Relaxed structures: Fd-3m TiW(111) [bcc (111)] on Fm-3m CdF2(111)

3 cells of TiW(111) on 4 of CdF2(111), with [11-2] along [10-1]; the film is strained by −2.1% and −2.1% in the plane and +2.3% along its normal. The learned potential PET-MAD placed the film on the substrate, for up to three pairs of terminations. DFT then relaxed up to 6 Å on each side of the interface, with the rest of the substrate held and the rest of the film rigid, and the same atoms of each slab alone.

The interface (24 Cd, 48 F, 24 Ti and 24 W atoms), relaxed in r2SCAN+rVV10:
120
Lattice="7.6063 0 0 -3.8031 6.5872 0 0 0 46.08" pbc="T T F"
F 0.002 0.004 6.685
F 3.805 0.004 6.685
F -1.9 3.297 6.685
F 1.903 3.297 6.685
Cd 1.905 1.1 7.463
Cd 5.708 1.1 7.463
Cd 0.004 4.394 7.463
Cd 3.807 4.394 7.463
F 0.002 2.197 8.259
F 3.805 2.197 8.259
F -1.899 5.491 8.259
F 1.904 5.491 8.259
F 1.903 1.099 9.802
F 5.706 1.099 9.802
F 0.001 4.393 9.802
F 3.804 4.393 9.802
Cd 0.001 2.196 10.565
Cd 3.804 2.196 10.565
Cd -1.901 5.489 10.565
Cd 1.902 5.489 10.565
F 0 0 11.348
F 3.803 0 11.348
F -1.902 3.293 11.348
F 1.901 3.293 11.348
F 0 2.196 12.887
F 3.803 2.196 12.887
F -1.902 5.489 12.887
F 1.902 5.489 12.887
Cd 0 0 13.663
Cd 3.803 0 13.663
Cd -1.902 3.294 13.663
Cd 1.902 3.294 13.663
F 1.902 1.098 14.439
F 5.705 1.098 14.439
F 0 4.391 14.439
F 3.803 4.391 14.439
F 0 0 15.992
F 3.803 0 15.992
F -1.902 3.294 15.992
F 1.902 3.294 15.992
Cd 1.902 1.098 16.768
Cd 5.705 1.098 16.768
Cd 0 4.391 16.768
Cd 3.803 4.391 16.768
F 0 2.196 17.544
F 3.803 2.196 17.544
F -1.902 5.489 17.544
F 1.902 5.489 17.544
F 1.959 1.144 19.132
F 5.682 1.212 19.119
F -0.082 4.343 19.078
F 3.881 4.299 19.077
Cd 1.97 5.526 19.789
Cd 0.012 2.158 19.906
Cd 3.802 2.239 19.89
Cd -1.9 5.462 19.901
F 3.824 6.503 20.392
F 0.08 6.51 20.515
F 1.813 3.478 20.601
F -1.818 3.343 20.976
F 3.356 2.124 22.109
F 0.271 1.746 22.181
F 2.143 5.678 22.436
F -1.849 5.794 22.436
Cd 3.941 0.113 22.682
Cd 1.757 3.477 22.862
Cd -1.097 3.545 23.172
Cd 0.157 0.063 23.717
F 5.331 1.486 23.83
F 4.272 4.022 23.956
F 0.323 6.011 24.824
F 2.42 2.274 24.868
Ti 5.346 0.815 25.665
Ti 0.574 2.586 25.706
Ti 4.804 4.331 25.767
Ti -0.158 5.012 26.486
Ti 3.35 2.429 26.612
Ti 0.018 0.239 26.692
W -1.448 2.584 27.539
W 2.358 4.755 27.617
W 2.367 0.328 27.792
W 4.91 0.343 28.473
W 1.086 2.565 28.49
W 4.866 4.73 28.526
Ti -0.186 0.363 29.444
Ti 3.634 2.539 29.444
Ti -0.172 4.727 29.408
Ti 2.366 0.337 30.408
Ti -1.441 2.538 30.355
Ti 2.354 4.732 30.371
W 4.893 0.34 31.31
W 1.09 2.536 31.31
W -2.713 4.731 31.31
W -0.178 0.34 32.242
W 3.625 2.536 32.242
W -0.178 4.732 32.242
Ti 2.357 0.34 33.181
Ti -1.446 2.536 33.181
Ti 2.357 4.732 33.181
Ti 4.892 0.341 34.117
Ti 1.089 2.536 34.117
Ti -2.714 4.732 34.117
W -0.179 0.339 35.042
W 3.624 2.535 35.042
W -0.179 4.731 35.042
W 2.357 0.339 35.965
W -1.446 2.535 35.965
W 2.357 4.731 35.965
Ti 4.893 0.341 36.882
Ti 1.09 2.536 36.882
Ti -2.713 4.732 36.882
Ti -0.177 0.339 37.964
Ti 3.626 2.535 37.964
Ti -0.177 4.731 37.964
W 2.359 0.339 38.682
W -1.444 2.534 38.682
W 2.359 4.73 38.682
W 4.892 0.34 39.416
W 1.089 2.535 39.416
W -2.714 4.731 39.416

The strained slab of Fd-3m TiW(111) [bcc (111)] alone (24 Ti and 24 W atoms), relaxed in r2SCAN+rVV10:
48
Lattice="7.6063 0 0 -3.8031 6.5872 0 0 0 26.88" pbc="T T F"
Ti 5.403 0.301 6.626
Ti 0.822 2.947 6.626
Ti 4.622 4.237 6.623
Ti 0.081 0.299 7.506
Ti 3.484 2.268 7.511
Ti -0.322 4.923 7.507
W 6.153 2.496 8.298
W 2.348 4.693 8.298
W 2.348 0.3 8.637
W 4.911 0.302 9.315
W 1.068 2.521 9.315
W 4.87 4.669 9.313
Ti 7.403 0.301 10.263
Ti 3.626 2.514 10.265
Ti -0.179 4.678 10.263
Ti 2.347 0.299 11.24
Ti 6.15 2.494 11.165
Ti 2.346 4.689 11.165
W 4.882 0.299 12.126
W 1.079 2.494 12.126
W 4.882 4.69 12.126
W 7.418 0.299 13.058
W 3.615 2.494 13.058
W -0.188 4.69 13.058
Ti 2.347 0.299 13.997
Ti 6.15 2.495 13.997
Ti 2.347 4.69 13.997
Ti 4.882 0.299 14.933
Ti 1.079 2.495 14.933
Ti 4.882 4.691 14.933
W 7.417 0.298 15.858
W 3.614 2.494 15.858
W -0.189 4.689 15.858
W 2.346 0.297 16.781
W 6.15 2.493 16.781
W 2.347 4.689 16.781
Ti 4.882 0.299 17.699
Ti 1.079 2.495 17.699
Ti 4.882 4.691 17.699
Ti 7.419 0.298 18.78
Ti 3.616 2.493 18.78
Ti -0.188 4.689 18.78
W 2.349 0.297 19.499
W 6.152 2.493 19.499
W 2.349 4.689 19.499
W 4.881 0.298 20.233
W 1.078 2.494 20.233
W 4.881 4.689 20.233

The interface (24 Cd, 48 F, 24 Ti and 24 W atoms), relaxed in r2SCAN+rVV10:
120
Lattice="7.6063 0 0 -3.8031 6.5872 0 0 0 48" pbc="T T F"
F 0.002 0.004 7.341
F 3.805 0.004 7.341
F -1.9 3.297 7.341
F 1.903 3.297 7.341
Cd 1.905 1.1 8.119
Cd 5.708 1.1 8.119
Cd 0.004 4.394 8.119
Cd 3.807 4.394 8.119
F 0.002 2.197 8.915
F 3.805 2.197 8.915
F -1.899 5.491 8.915
F 1.904 5.491 8.915
F 1.903 1.099 10.458
F 5.706 1.099 10.458
F 0.001 4.393 10.458
F 3.804 4.393 10.458
Cd 0.001 2.196 11.221
Cd 3.804 2.196 11.221
Cd -1.901 5.489 11.221
Cd 1.902 5.489 11.221
F 0 0 12.003
F 3.803 0 12.003
F -1.902 3.293 12.003
F 1.901 3.293 12.003
F 0 2.196 13.542
F 3.803 2.196 13.542
F -1.902 5.489 13.542
F 1.902 5.489 13.542
Cd 0 0 14.319
Cd 3.803 0 14.319
Cd -1.902 3.294 14.319
Cd 1.902 3.294 14.319
F 1.902 1.098 15.095
F 5.705 1.098 15.095
F 0 4.391 15.095
F 3.803 4.391 15.095
F 0 0 16.648
F 3.803 0 16.648
F -1.902 3.294 16.648
F 1.902 3.294 16.648
Cd 1.902 1.098 17.424
Cd 5.705 1.098 17.424
Cd 0 4.391 17.424
Cd 3.803 4.391 17.424
F 0 2.196 18.2
F 3.803 2.196 18.2
F -1.902 5.489 18.2
F 1.902 5.489 18.2
F 0.005 4.403 19.692
F 1.749 1.034 19.846
F 5.862 1.007 19.875
F 3.785 4.513 19.867
Cd 3.88 2.2 20.508
Cd -0.014 2.29 20.511
Cd 1.838 5.435 20.493
Cd -1.884 5.462 20.545
F -1.825 3.336 21.242
F -0.008 6.53 21.203
F 1.86 3.252 21.265
F 3.828 2.092 22.695
F -2.282 6.398 22.669
F 1.893 5.515 22.781
Cd 2.275 3.465 23.475
Cd -0.079 6.563 23.471
F 0.279 2.475 23.677
Cd 0.528 0.183 24.599
F 5.405 0.688 24.748
F 3.925 4.269 24.767
F 2.633 1.67 24.862
F -1.178 5.046 24.876
Cd -0.661 2.535 25.736
F 1.313 4.88 25.658
Ti -2.51 4.564 26.306
Ti 5.673 0.041 26.581
Ti 2.278 2.156 26.692
W 0.642 0.147 27.612
W 0.721 4.478 27.69
W 4.544 2.329 27.836
W 3.209 0.097 28.481
W -0.544 2.317 28.515
W 3.187 4.536 28.547
Ti -1.859 4.539 29.321
Ti 5.751 0.126 29.465
Ti 1.947 2.304 29.467
Ti 0.684 0.126 30.449
Ti 0.674 4.522 30.424
Ti 4.492 2.335 30.451
W 3.212 0.116 31.337
W 3.212 4.526 31.345
W -0.581 2.324 31.361
W 5.749 0.124 32.27
W 1.946 2.32 32.27
W -1.858 4.516 32.27
Ti 0.678 0.124 33.209
Ti 4.481 2.32 33.209
Ti 0.678 4.516 33.209
Ti 3.213 0.125 34.145
Ti -0.591 2.321 34.145
Ti 3.213 4.516 34.145
W 5.748 0.124 35.083
W 1.945 2.32 35.083
W -1.858 4.516 35.083
W 0.678 0.124 36.004
W 4.481 2.32 36.004
W 0.678 4.516 36.004
Ti 3.213 0.125 36.924
Ti -0.59 2.321 36.924
Ti 3.213 4.516 36.924
Ti 5.75 0.126 37.885
Ti 1.946 2.322 37.885
Ti -1.857 4.517 37.885
W 0.681 0.122 38.884
W 4.484 2.318 38.884
W 0.681 4.513 38.884
W 3.218 0.12 39.604
W -0.585 2.316 39.604
W 3.218 4.511 39.604
Ti 5.75 0.125 40.632
Ti 1.947 2.321 40.632
Ti -1.856 4.517 40.632

The strained slab of Fd-3m TiW(111) [bcc (111)] alone (24 Ti and 24 W atoms), relaxed in r2SCAN+rVV10:
48
Lattice="7.6063 0 0 -3.8031 6.5872 0 0 0 28" pbc="T T F"
Ti 5.756 0.155 7.041
Ti 1.953 2.351 7.041
Ti -1.851 4.547 7.041
W 0.683 0.153 8.074
W 4.486 2.349 8.074
W 0.683 4.544 8.074
W 3.218 0.151 8.781
W -0.585 2.347 8.781
W 3.218 4.543 8.781
Ti 5.754 0.152 9.767
Ti 1.951 2.348 9.767
Ti -1.853 4.544 9.767
Ti 0.681 0.148 10.732
Ti 4.484 2.344 10.732
Ti 0.681 4.54 10.732
W 3.215 0.147 11.666
W -0.588 2.343 11.666
W 3.215 4.538 11.666
W 5.75 0.148 12.592
W 1.947 2.344 12.592
W -1.856 4.539 12.592
Ti 0.679 0.148 13.531
Ti 4.482 2.344 13.531
Ti 0.679 4.54 13.531
Ti 3.214 0.148 14.467
Ti -0.589 2.344 14.467
Ti 3.214 4.54 14.467
W 5.75 0.148 15.405
W 1.947 2.344 15.405
W -1.856 4.539 15.405
W 0.679 0.148 16.326
W 4.482 2.343 16.326
W 0.679 4.539 16.326
Ti 3.215 0.148 17.246
Ti -0.588 2.344 17.246
Ti 3.215 4.54 17.246
Ti 5.751 0.149 18.207
Ti 1.948 2.345 18.207
Ti -1.855 4.541 18.207
W 0.682 0.145 19.206
W 4.485 2.341 19.206
W 0.682 4.537 19.206
W 3.22 0.143 19.926
W -0.584 2.339 19.926
W 3.22 4.535 19.926
Ti 5.752 0.149 20.954
Ti 1.949 2.345 20.954
Ti -1.855 4.54 20.954

The interface (24 Cd, 48 F, 24 Ti and 24 W atoms), relaxed in r2SCAN+rVV10:
120
Lattice="7.6063 0 0 -3.8031 6.5872 0 0 0 46.08" pbc="T T F"
F 0.002 0.004 6.591
F 3.805 0.004 6.591
F -1.9 3.297 6.591
F 1.903 3.297 6.591
Cd 1.905 1.1 7.369
Cd 5.708 1.1 7.369
Cd 0.004 4.394 7.369
Cd 3.807 4.394 7.369
F 0.002 2.197 8.165
F 3.805 2.197 8.165
F -1.899 5.491 8.165
F 1.904 5.491 8.165
F 1.903 1.099 9.708
F 5.706 1.099 9.708
F 0.001 4.393 9.708
F 3.804 4.393 9.708
Cd 0.001 2.196 10.471
Cd 3.804 2.196 10.471
Cd -1.901 5.489 10.471
Cd 1.902 5.489 10.471
F 0 0 11.254
F 3.803 0 11.254
F -1.902 3.293 11.254
F 1.901 3.293 11.254
F 0 2.196 12.793
F 3.803 2.196 12.793
F -1.902 5.489 12.793
F 1.902 5.489 12.793
Cd 0 0 13.569
Cd 3.803 0 13.569
Cd -1.902 3.294 13.569
Cd 1.902 3.294 13.569
F 1.902 1.098 14.345
F 5.705 1.098 14.345
F 0 4.391 14.345
F 3.803 4.391 14.345
F 0 0 15.898
F 3.803 0 15.898
F -1.902 3.294 15.898
F 1.902 3.294 15.898
Cd 1.902 1.098 16.674
Cd 5.705 1.098 16.674
Cd 0 4.391 16.674
Cd 3.803 4.391 16.674
F 0 2.196 17.451
F 3.803 2.196 17.451
F -1.902 5.489 17.451
F 1.902 5.489 17.451
F 5.658 1.035 19.019
F 1.928 1.077 18.979
F 0.03 4.449 19.004
F 3.744 4.41 19.012
Cd -0.07 2.212 19.749
Cd 3.81 2.195 19.81
Cd -1.861 5.476 19.798
Cd 1.873 5.488 19.754
F 5.68 3.316 20.388
F 0.08 0.031 20.483
F 1.848 3.184 20.514
F 3.674 0.089 20.802
F 1.927 5.416 21.969
F -0.225 2.266 22.139
F 3.865 2.397 22.267
F -1.933 5.274 22.37
Cd 1.749 3.214 22.722
Cd 3.818 6.381 22.651
Cd 3.664 0.304 23.199
Cd -1.821 3.249 23.568
F 0.378 4.55 23.913
F 6.142 0.594 24.043
F 3.299 4.355 23.96
F 1.088 1.256 24.108
W -0.237 5.357 25.748
W -0.335 1.081 25.758
W 3.556 3.401 25.766
W 2.286 1.084 26.432
W -1.567 3.225 26.557
W 2.216 5.493 26.665
Ti 4.722 1.066 27.347
Ti 0.996 3.23 27.342
Ti -2.804 5.504 27.287
Ti -0.3 1.081 28.411
Ti 3.519 3.28 28.411
Ti -0.309 5.451 28.403
W 2.248 1.077 29.28
W -1.566 3.265 29.339
W 2.23 5.466 29.319
W 4.763 1.075 30.224
W 0.971 3.258 30.218
W -2.826 5.476 30.206
Ti -0.299 1.074 31.173
Ti 3.504 3.27 31.173
Ti -0.299 5.466 31.173
Ti 2.236 1.075 32.11
Ti -1.567 3.27 32.11
Ti 2.236 5.466 32.11
W 4.772 1.074 33.047
W 0.969 3.27 33.047
W -2.834 5.465 33.047
W -0.299 1.074 33.979
W 3.505 3.27 33.979
W -0.299 5.465 33.979
Ti 2.237 1.074 34.894
Ti -1.566 3.27 34.894
Ti 2.237 5.466 34.894
Ti 4.77 1.074 35.833
Ti 0.967 3.27 35.833
Ti -2.836 5.466 35.833
W -0.3 1.073 36.783
W 3.503 3.269 36.783
W -0.3 5.465 36.783
W 2.237 1.073 37.757
W -1.566 3.269 37.757
W 2.237 5.464 37.757
Ti 4.771 1.07 38.536
Ti 0.968 3.266 38.536
Ti -2.835 5.462 38.536
Ti -0.308 1.071 39.42
Ti 3.495 3.267 39.42
Ti -0.308 5.462 39.42

The strained slab of Fd-3m TiW(111) [bcc (111)] alone (24 Ti and 24 W atoms), relaxed in r2SCAN+rVV10:
48
Lattice="7.6063 0 0 -3.8031 6.5872 0 0 0 26.88" pbc="T T F"
W -0.371 1.07 6.676
W 3.432 3.266 6.676
W -0.371 5.461 6.676
W 2.166 1.073 7.412
W -1.638 3.268 7.412
W 2.165 5.465 7.412
Ti 4.702 1.073 8.121
Ti 0.898 3.269 8.12
Ti -2.905 5.465 8.12
Ti -0.37 1.072 9.205
Ti 3.432 3.268 9.205
Ti -0.371 5.463 9.205
W 2.163 1.07 10.117
W -1.64 3.265 10.117
W 2.163 5.461 10.117
W 4.7 1.073 11.014
W 0.897 3.268 11.014
W -2.907 5.464 11.014
Ti -0.371 1.074 11.965
Ti 3.432 3.269 11.965
Ti -0.371 5.465 11.965
Ti 2.164 1.074 12.902
Ti -1.639 3.27 12.902
Ti 2.164 5.465 12.902
W 4.7 1.073 13.839
W 0.897 3.269 13.839
W -2.907 5.465 13.839
W -0.371 1.073 14.771
W 3.432 3.269 14.771
W -0.371 5.465 14.771
Ti 2.164 1.074 15.686
Ti -1.639 3.27 15.686
Ti 2.165 5.465 15.686
Ti 4.698 1.074 16.625
Ti 0.895 3.269 16.625
Ti -2.908 5.465 16.625
W -0.372 1.073 17.575
W 3.431 3.269 17.575
W -0.372 5.465 17.575
W 2.165 1.072 18.549
W -1.638 3.268 18.549
W 2.165 5.464 18.549
Ti 4.699 1.07 19.328
Ti 0.896 3.265 19.328
Ti -2.907 5.461 19.328
Ti -0.38 1.07 20.212
Ti 3.423 3.266 20.212
Ti -0.38 5.462 20.212
